Relaxed structures from a DFT study of Re on Rh's site at the 1/2⟨110⟩ 60° dislocation in Rh (Fm-3m)

They can include metastable forms and reference structures, such as a clean host or a free molecule. Learned potentials proposed many of the starting structures, and made any amorphous part.

The defect in the dipole's cell (ReRh629), relaxed in PBEsol with the first 420 atoms held:
630
Lattice="40.6923 0 -0.6684 1.2043 26.2167 0.6924 0 0 8.0214" pbc="T T T"
Rh 19.523 1.009 -0.283
Rh 24.29 0.858 -0.246
Rh 25.884 3.016 -0.175
Rh 21.156 3.115 -0.21
Rh 22.783 5.244 -0.15
Rh 38.204 7.618 -0.202
Rh 30.61 3.037 -0.112
Rh 35.337 3.162 -0.056
Rh 27.461 5.187 -0.125
Rh 32.133 5.243 -0.098
Rh 36.815 5.379 -0.078
Rh 24.398 7.395 -0.107
Rh 29.011 7.377 -0.102
Rh 19.806 7.525 -0.113
Rh 33.62 7.463 -0.122
Rh 25.966 9.565 -0.075
Rh 21.406 9.667 -0.066
Rh 40.088 3.338 0.003
Rh 22.964 11.813 -0.026
Rh 23.121 18.385 0.141
Rh 2.021 7.829 0.24
Rh 22.22 22.829 0.285
Rh 23.88 24.935 0.37
Rh 0.868 5.543 0.703
Rh 2.701 1.299 0.774
Rh 7.524 1.367 0.937
Rh 4.237 3.482 0.891
Rh 17.13 1.117 1.041
Rh 12.33 1.321 1.006
Rh 9.119 3.534 1.036
Rh 40.47 7.722 1.049
Rh 21.91 0.917 1.071
Rh 23.523 3.05 1.142
Rh 18.78 3.206 1.115
Rh 13.991 3.427 1.091
Rh 5.761 5.64 1.101
Rh 28.246 3.013 1.191
Rh 25.124 5.201 1.198
Rh 29.797 5.202 1.227
Rh 20.435 5.313 1.179
Rh 34.471 5.305 1.249
Rh 15.682 5.508 1.171
Rh 10.679 5.668 1.161
Rh 22.096 7.448 1.227
Rh 26.704 7.371 1.234
Rh 31.317 7.41 1.23
Rh 35.918 7.533 1.186
Rh 17.535 7.624 1.223
Rh 13.092 7.872 1.235
Rh 32.972 3.09 1.255
Rh 37.709 3.246 1.306
Rh 39.172 5.462 1.281
Rh 8.712 7.89 1.279
Rh 23.683 9.601 1.267
Rh 19.139 9.757 1.275
Rh 14.644 9.988 1.295
Rh 10.167 10.113 1.344
Rh 25.233 11.763 1.299
Rh 20.701 11.896 1.32
Rh 16.198 12.118 1.341
Rh 4.257 7.856 1.431
Rh 5.706 10.07 1.444
Rh 7.198 12.293 1.428
Rh 11.697 12.292 1.371
Rh 22.263 14.033 1.359
Rh 17.765 14.255 1.383
Rh 13.247 14.443 1.402
Rh 8.709 14.504 1.432
Rh 19.325 16.389 1.43
Rh 14.805 16.59 1.442
Rh 2.382 25.305 1.436
Rh 2.685 12.212 1.54
Rh 4.172 14.444 1.496
Rh 5.676 16.668 1.478
Rh 10.244 16.691 1.451
Rh 20.916 18.511 1.486
Rh 16.405 18.732 1.489
Rh 7.199 18.879 1.478
Rh 11.812 18.861 1.483
Rh 22.987 20.644 1.546
Rh 18.137 20.854 1.539
Rh 4.077 21.012 1.474
Rh 13.427 21.012 1.526
Rh 8.749 21.069 1.501
Rh 5.6 23.218 1.488
Rh 7.151 25.407 1.544
Rh 1.209 9.975 1.613
Rh 19.818 22.943 1.608
Rh 15.054 23.141 1.586
Rh 10.326 23.24 1.551
Rh 11.919 25.398 1.622
Rh 21.478 25.03 1.687
Rh 16.687 25.248 1.658
Rh 0.304 1.219 2.051
Rh 1.797 3.434 2.077
Rh 5.11 1.342 2.204
Rh 9.931 1.367 2.315
Rh 6.673 3.512 2.323
Rh 3.327 5.594 2.303
Rh 24.29 0.858 2.428
Rh 19.523 1.009 2.391
Rh 14.732 1.227 2.363
Rh 16.392 3.313 2.441
Rh 11.568 3.517 2.406
Rh 25.884 3.016 2.499
Rh 21.156 3.115 2.464
Rh 22.783 5.244 2.524
Rh 27.461 5.187 2.549
Rh 18.073 5.403 2.511
Rh 13.223 5.612 2.504
Rh 8.193 5.663 2.482
Rh 38.204 7.618 2.472
Rh 30.61 3.037 2.562
Rh 35.337 3.162 2.617
Rh 32.133 5.243 2.576
Rh 36.815 5.379 2.596
Rh 24.398 7.395 2.567
Rh 29.011 7.377 2.572
Rh 19.806 7.525 2.561
Rh 33.62 7.463 2.552
Rh 15.296 7.746 2.563
Rh 10.905 7.923 2.589
Rh 25.966 9.565 2.599
Rh 21.406 9.667 2.608
Rh 16.886 9.868 2.619
Rh 22.964 11.813 2.648
Rh 40.088 3.338 2.677
Rh 6.492 7.859 2.666
Rh 7.936 10.096 2.723
Rh 12.404 10.082 2.652
Rh 18.446 12.002 2.666
Rh 13.949 12.223 2.691
Rh 9.446 12.31 2.731
Rh 20.013 14.139 2.709
Rh 15.511 14.36 2.73
Rh 4.946 12.263 2.812
Rh 6.442 14.485 2.795
Rh 10.978 14.492 2.751
Rh 21.568 16.268 2.755
Rh 17.072 16.499 2.775
Rh 7.96 16.694 2.798
Rh 12.528 16.655 2.783
Rh 23.121 18.385 2.815
Rh 18.676 18.633 2.826
Rh 4.893 18.845 2.82
Rh 14.114 18.809 2.823
Rh 9.506 18.885 2.816
Rh 6.413 21.054 2.822
Rh 3.238 23.165 2.794
Rh 4.764 25.371 2.82
Rh 2.021 7.829 2.913
Rh 3.464 10.04 2.855
Rh 20.527 20.749 2.879
Rh 15.775 20.943 2.871
Rh 11.086 21.055 2.852
Rh 17.43 23.051 2.935
Rh 7.963 23.243 2.859
Rh 12.687 23.206 2.908
Rh 9.538 25.418 2.928
Rh 22.22 22.829 2.959
Rh 23.88 24.935 3.044
Rh 19.08 25.14 3.009
Rh 14.3 25.339 2.979
Rh 2.701 1.299 3.447
Rh 0.868 5.543 3.376
Rh 7.524 1.367 3.611
Rh 4.237 3.482 3.565
Rh 21.91 0.917 3.744
Rh 17.13 1.117 3.714
Rh 12.33 1.321 3.679
Rh 9.119 3.534 3.71
Rh 40.47 7.722 3.722
Rh 23.523 3.05 3.816
Rh 18.78 3.206 3.788
Rh 13.991 3.427 3.765
Rh 15.682 5.508 3.845
Rh 5.761 5.64 3.775
Rh 10.679 5.668 3.835
Rh 28.247 3.013 3.864
Rh 32.972 3.09 3.929
Rh 25.124 5.201 3.871
Rh 29.797 5.202 3.901
Rh 20.435 5.313 3.852
Rh 34.471 5.305 3.923
Rh 22.096 7.448 3.901
Rh 26.704 7.371 3.908
Rh 31.317 7.41 3.904
Rh 35.918 7.533 3.86
Rh 17.535 7.624 3.897
Rh 13.092 7.872 3.909
Rh 23.683 9.601 3.941
Rh 19.139 9.757 3.949
Rh 37.709 3.246 3.98
Rh 39.172 5.462 3.955
Rh 8.712 7.89 3.953
Rh 14.644 9.988 3.969
Rh 10.167 10.113 4.018
Rh 25.233 11.763 3.972
Rh 20.7 11.896 3.994
Rh 16.198 12.118 4.015
Rh 11.697 12.292 4.044
Rh 22.263 14.033 4.033
Rh 4.257 7.856 4.105
Rh 5.706 10.07 4.117
Rh 7.198 12.293 4.102
Rh 17.765 14.255 4.057
Rh 13.247 14.443 4.076
Rh 8.709 14.504 4.106
Rh 19.325 16.389 4.104
Rh 14.805 16.59 4.116
Rh 10.244 16.691 4.125
Rh 4.077 21.012 4.148
Rh 2.382 25.305 4.11
Rh 2.685 12.212 4.213
Rh 4.172 14.444 4.17
Rh 5.676 16.668 4.152
Rh 20.916 18.511 4.16
Rh 16.405 18.732 4.162
Rh 7.199 18.879 4.152
Rh 11.812 18.861 4.156
Rh 22.987 20.644 4.22
Rh 18.137 20.854 4.213
Rh 13.427 21.012 4.2
Rh 8.749 21.069 4.175
Rh 5.6 23.218 4.161
Rh 10.326 23.24 4.225
Rh 7.151 25.407 4.217
Rh 1.209 9.975 4.286
Rh 19.818 22.943 4.282
Rh 15.054 23.141 4.26
Rh 16.687 25.248 4.332
Rh 11.919 25.398 4.295
Rh 21.478 25.03 4.36
Rh 0.304 1.219 4.725
Rh 1.797 3.434 4.751
Rh 5.11 1.342 4.877
Rh 14.732 1.227 5.036
Rh 9.931 1.367 4.989
Rh 6.672 3.512 4.996
Rh 3.327 5.594 4.977
Rh 24.29 0.858 5.102
Rh 19.523 1.009 5.065
Rh 21.156 3.115 5.138
Rh 16.392 3.313 5.115
Rh 11.568 3.517 5.079
Rh 38.204 7.618 5.146
Rh 25.884 3.016 5.173
Rh 30.61 3.037 5.236
Rh 22.783 5.244 5.198
Rh 27.461 5.187 5.223
Rh 32.133 5.243 5.25
Rh 18.073 5.403 5.184
Rh 13.223 5.612 5.177
Rh 8.193 5.663 5.156
Rh 24.398 7.395 5.241
Rh 29.011 7.377 5.246
Rh 19.806 7.525 5.234
Rh 33.62 7.463 5.226
Rh 15.296 7.746 5.237
Rh 35.337 3.162 5.291
Rh 40.088 3.338 5.35
Rh 36.815 5.379 5.27
Rh 6.492 7.859 5.34
Rh 10.905 7.923 5.263
Rh 25.966 9.565 5.272
Rh 21.406 9.667 5.282
Rh 16.886 9.868 5.293
Rh 12.404 10.082 5.325
Rh 22.964 11.813 5.321
Rh 18.446 12.002 5.34
Rh 7.936 10.096 5.397
Rh 13.949 12.223 5.365
Rh 9.446 12.31 5.404
Rh 20.013 14.139 5.382
Rh 15.511 14.36 5.403
Rh 10.978 14.492 5.425
Rh 21.568 16.268 5.429
Rh 17.072 16.499 5.448
Rh 3.464 10.04 5.529
Rh 4.946 12.263 5.486
Rh 6.442 14.485 5.469
Rh 7.96 16.694 5.472
Rh 12.528 16.655 5.456
Rh 23.121 18.385 5.488
Rh 18.676 18.633 5.5
Rh 4.893 18.845 5.494
Rh 14.114 18.809 5.497
Rh 9.506 18.885 5.49
Rh 15.775 20.943 5.544
Rh 6.413 21.054 5.496
Rh 11.086 21.055 5.526
Rh 3.238 23.165 5.468
Rh 7.963 23.243 5.533
Rh 4.764 25.371 5.494
Rh 2.021 7.829 5.587
Rh 20.527 20.749 5.552
Rh 22.22 22.829 5.633
Rh 17.43 23.051 5.608
Rh 12.687 23.206 5.582
Rh 9.538 25.418 5.602
Rh 23.88 24.935 5.718
Rh 19.08 25.14 5.682
Rh 14.3 25.339 5.653
Rh 0.868 5.543 6.05
Rh 2.701 1.299 6.121
Rh 4.237 3.482 6.239
Rh 7.524 1.367 6.284
Rh 21.91 0.917 6.418
Rh 17.13 1.117 6.388
Rh 12.33 1.321 6.353
Rh 13.991 3.427 6.438
Rh 9.119 3.534 6.383
Rh 5.761 5.64 6.449
Rh 40.47 7.722 6.396
Rh 23.523 3.05 6.489
Rh 28.247 3.013 6.538
Rh 18.78 3.206 6.462
Rh 25.124 5.201 6.545
Rh 20.435 5.313 6.526
Rh 15.682 5.508 6.518
Rh 10.679 5.668 6.509
Rh 35.918 7.533 6.533
Rh 32.972 3.09 6.603
Rh 29.797 5.202 6.575
Rh 34.471 5.305 6.596
Rh 39.172 5.462 6.629
Rh 22.096 7.448 6.574
Rh 26.704 7.371 6.581
Rh 31.317 7.41 6.577
Rh 17.535 7.624 6.571
Rh 8.712 7.89 6.627
Rh 13.092 7.872 6.583
Rh 23.683 9.601 6.614
Rh 19.139 9.757 6.622
Rh 14.644 9.988 6.643
Rh 25.233 11.763 6.646
Rh 37.709 3.246 6.654
Rh 10.167 10.113 6.691
Rh 20.701 11.896 6.667
Rh 16.198 12.118 6.689
Rh 11.697 12.292 6.718
Rh 22.263 14.033 6.706
Rh 17.765 14.255 6.731
Rh 4.257 7.856 6.778
Rh 5.706 10.071 6.791
Rh 7.198 12.293 6.775
Rh 4.172 14.444 6.843
Rh 13.247 14.443 6.75
Rh 8.709 14.504 6.78
Rh 19.325 16.389 6.778
Rh 14.805 16.59 6.79
Rh 5.676 16.668 6.826
Rh 10.244 16.691 6.799
Rh 20.916 18.511 6.834
Rh 16.405 18.732 6.836
Rh 7.199 18.879 6.826
Rh 11.812 18.861 6.83
Rh 4.077 21.012 6.821
Rh 8.749 21.069 6.848
Rh 5.6 23.218 6.835
Rh 2.382 25.305 6.784
Rh 2.685 12.212 6.887
Rh 22.987 20.644 6.893
Rh 18.137 20.854 6.886
Rh 13.427 21.012 6.874
Rh 15.054 23.141 6.934
Rh 10.326 23.24 6.898
Rh 7.151 25.407 6.891
Rh 1.209 9.975 6.96
Rh 19.818 22.943 6.956
Rh 21.478 25.03 7.035
Rh 16.687 25.248 7.006
Rh 11.919 25.398 6.969
Rh 0.304 1.219 7.398
Rh 1.797 3.434 7.424
Rh 5.11 1.342 7.551
Rh 14.732 1.227 7.71
Rh 9.931 1.367 7.662
Rh 6.672 3.512 7.67
Rh 3.327 5.594 7.651
Rh 16.392 3.313 7.788
Rh 11.568 3.517 7.753
Rh 8.193 5.663 7.829
Rh 18.073 5.403 7.858
Rh 13.223 5.612 7.851
Rh 15.296 7.746 7.911
Rh 10.905 7.924 7.936
Rh 6.492 7.859 8.014
Rh 16.886 9.868 7.967
Rh 12.404 10.082 7.999
Rh 18.446 12.002 8.014
Rh 13.949 12.223 8.038
Rh 7.936 10.096 8.07
Rh 9.446 12.31 8.078
Rh 20.013 14.139 8.057
Rh 15.511 14.36 8.078
Rh 6.442 14.485 8.143
Rh 10.978 14.492 8.1
Rh 21.568 16.268 8.102
Rh 17.072 16.499 8.123
Rh 7.96 16.694 8.146
Rh 12.528 16.655 8.131
Rh 3.238 23.165 8.142
Rh 3.464 10.04 8.202
Rh 4.946 12.263 8.16
Rh 18.676 18.633 8.174
Rh 4.893 18.845 8.168
Rh 14.114 18.809 8.171
Rh 9.506 18.885 8.164
Rh 20.527 20.749 8.227
Rh 15.775 20.943 8.219
Rh 6.413 21.054 8.171
Rh 11.086 21.055 8.2
Rh 7.963 23.243 8.207
Rh 4.764 25.371 8.168
Rh 17.43 23.051 8.283
Rh 12.687 23.206 8.256
Rh 14.3 25.339 8.327
Rh 9.538 25.418 8.276
Rh 19.08 25.14 8.357
Rh 39.64 9.877 -0.3
Rh 29.058 0.85 -0.171
Rh 35.098 9.699 -0.17
Rh 36.579 11.948 -0.231
Rh 33.526 14.045 -0.162
Rh 33.828 0.948 -0.061
Rh 30.535 9.586 -0.102
Rh 27.501 11.75 -0.056
Rh 32.039 11.811 -0.119
Rh 29.012 13.963 -0.051
Rh 38.597 1.121 0.006
Rh 24.514 13.963 0.006
Rh 26.043 16.14 0.034
Rh 27.498 18.365 0.099
Rh 25.529 20.587 0.215
Rh 30.436 20.617 0.269
Rh 27.09 22.72 0.339
Rh 28.685 24.889 0.437
Rh 31.974 22.774 0.479
Rh 33.508 24.953 0.6
Rh 35.322 20.682 0.672
Rh 36.825 22.923 0.707
Rh 38.303 25.131 0.7
Rh 40.088 20.876 0.785
Rh 41.566 23.092 0.763
Rh 40.324 14.306 0.943
Rh 38.703 18.638 0.91
Rh 38.846 12.042 1.032
Rh 37.273 16.37 1.01
Rh 26.672 0.838 1.12
Rh 37.374 9.779 1.11
Rh 35.792 14.12 1.098
Re 34.205 18.41 1.139
Rh 31.446 0.884 1.228
Rh 32.818 9.634 1.207
Rh 34.31 11.874 1.168
Rh 31.259 13.977 1.24
Rh 32.75 16.229 1.194
Rh 36.209 1.032 1.311
Rh 28.252 9.563 1.252
Rh 29.768 11.768 1.255
Rh 26.765 13.944 1.32
Rh 28.274 16.159 1.328
Rh 23.807 16.173 1.399
Rh 29.717 18.394 1.386
Rh 1.113 16.554 1.548
Rh 25.306 18.33 1.461
Rh 2.592 18.791 1.498
Rh 28.016 20.591 1.569
Rh 24.641 22.738 1.644
Rh 32.874 20.621 1.719
Rh 29.54 22.743 1.725
Rh 26.278 24.888 1.734
Rh 31.098 24.915 1.84
Rh 34.408 22.812 1.97
Rh 35.902 25.032 1.998
Rh 37.74 20.796 2.103
Rh 39.197 23.01 2.076
Rh 40.693 25.222 2.07
Rh 40.988 18.721 2.195
Rh 41.111 12.136 2.288
Rh 39.53 16.476 2.275
Rh 36.427 18.541 2.32
Rh 39.64 9.877 2.374
Rh 36.58 11.948 2.439
Rh 38.055 14.212 2.355
Rh 35 16.305 2.429
Rh 29.057 0.85 2.502
Rh 35.098 9.699 2.502
Rh 33.529 14.051 2.51
Rh 33.828 0.949 2.612
Rh 30.535 9.586 2.573
Rh 27.501 11.75 2.618
Rh 32.04 11.81 2.555
Rh 29.012 13.961 2.625
Rh 30.504 16.18 2.607
Rh 31.956 18.381 2.615
Rh 38.601 1.124 2.68
Rh 24.514 13.963 2.68
Rh 26.044 16.14 2.706
Rh 3.393 16.62 2.844
Rh 27.497 18.364 2.77
Rh 1.74 20.95 2.801
Rh 1.901 14.384 2.884
Rh 25.53 20.587 2.889
Rh 30.455 20.607 2.942
Rh 27.09 22.721 3.012
Rh 28.684 24.889 3.11
Rh 31.964 22.781 3.153
Rh 33.508 24.954 3.274
Rh 35.355 20.723 3.361
Rh 36.817 22.919 3.379
Rh 41.568 23.093 3.438
Rh 38.303 25.132 3.374
Rh 40.089 20.877 3.459
Rh 40.325 14.304 3.616
Rh 38.712 18.635 3.591
Rh 38.846 12.042 3.705
Rh 37.261 16.375 3.687
Rh 26.671 0.839 3.794
Rh 37.373 9.781 3.784
Rh 34.309 11.87 3.841
Rh 35.795 14.099 3.782
Rh 34.198 18.433 3.774
Rh 31.446 0.884 3.901
Rh 28.251 9.561 3.926
Rh 32.818 9.633 3.881
Rh 29.769 11.771 3.929
Rh 31.268 13.992 3.912
Rh 32.745 16.212 3.879
Rh 36.211 1.032 3.984
Rh 26.764 13.944 3.994
Rh 28.273 16.159 4.002
Rh 23.807 16.173 4.073
Rh 25.307 18.33 4.137
Rh 29.703 18.401 4.071
Rh 1.113 16.554 4.222
Rh 2.591 18.791 4.173
Rh 28.009 20.592 4.241
Rh 24.641 22.738 4.317
Rh 32.879 20.666 4.404
Rh 29.533 22.742 4.397
Rh 26.278 24.888 4.408
Rh 31.096 24.915 4.514
Rh 34.41 22.82 4.644
Rh 39.195 23.008 4.75
Rh 35.905 25.035 4.672
Rh 40.692 25.222 4.744
Rh 37.73 20.788 4.776
Rh 39.531 16.471 4.947
Rh 40.992 18.721 4.87
Rh 39.641 9.876 5.048
Rh 41.111 12.136 4.962
Rh 38.061 14.21 5.027
Rh 36.431 18.529 5.018
Rh 36.582 11.939 5.115
Rh 35.003 16.281 5.115
Rh 29.059 0.847 5.176
Rh 30.535 9.587 5.246
Rh 35.097 9.696 5.177
Rh 32.039 11.81 5.229
Rh 33.529 14.044 5.186
Rh 33.828 0.949 5.286
Rh 27.502 11.751 5.292
Rh 29.014 13.962 5.297
Rh 30.504 16.19 5.282
Rh 31.96 18.402 5.281
Rh 38.6 1.124 5.353
Rh 24.513 13.963 5.354
Rh 26.042 16.139 5.381
Rh 27.494 18.366 5.448
Rh 3.394 16.619 5.517
Rh 1.74 20.951 5.475
Rh 1.901 14.384 5.558
Rh 25.525 20.587 5.563
Rh 30.448 20.612 5.617
Rh 27.088 22.721 5.687
Rh 31.966 22.778 5.821
Rh 28.683 24.888 5.784
Rh 33.508 24.956 5.947
Rh 35.339 20.712 6.017
Rh 38.301 25.13 6.048
Rh 40.089 20.877 6.134
Rh 36.816 22.914 6.056
Rh 41.567 23.092 6.112
Rh 38.714 18.636 6.247
Rh 40.325 14.305 6.291
Rh 38.846 12.043 6.38
Rh 35.797 14.104 6.437
Rh 37.262 16.374 6.356
Rh 26.672 0.838 6.468
Rh 37.373 9.782 6.457
Rh 34.31 11.868 6.515
Rh 32.745 16.216 6.538
Rh 34.177 18.432 6.515
Rh 31.446 0.885 6.576
Rh 28.251 9.561 6.599
Rh 32.818 9.633 6.555
Rh 29.769 11.771 6.603
Rh 31.266 13.995 6.588
Rh 36.21 1.033 6.658
Rh 26.764 13.944 6.667
Rh 23.807 16.173 6.746
Rh 28.273 16.158 6.675
Rh 29.711 18.396 6.725
Rh 25.306 18.329 6.808
Rh 2.59 18.791 6.845
Rh 1.113 16.554 6.897
Rh 28.014 20.593 6.916
Rh 24.641 22.738 6.992
Rh 32.872 20.676 7.07
Rh 29.535 22.745 7.071
Rh 26.278 24.888 7.082
Rh 31.097 24.915 7.188
Rh 34.416 22.82 7.323
Rh 35.904 25.033 7.345
Rh 39.194 23.008 7.423
Rh 40.693 25.222 7.417
Rh 40.989 18.721 7.545
Rh 37.727 20.786 7.45
Rh 41.112 12.136 7.636
Rh 39.529 16.475 7.62
Rh 38.056 14.212 7.701
Rh 36.432 18.524 7.689
Rh 34.992 16.303 7.804
Rh 30.504 16.186 7.958
Rh 31.963 18.414 7.978
Rh 1.741 20.95 8.149
Rh 1.902 14.384 8.232
Rh 3.393 16.62 8.191
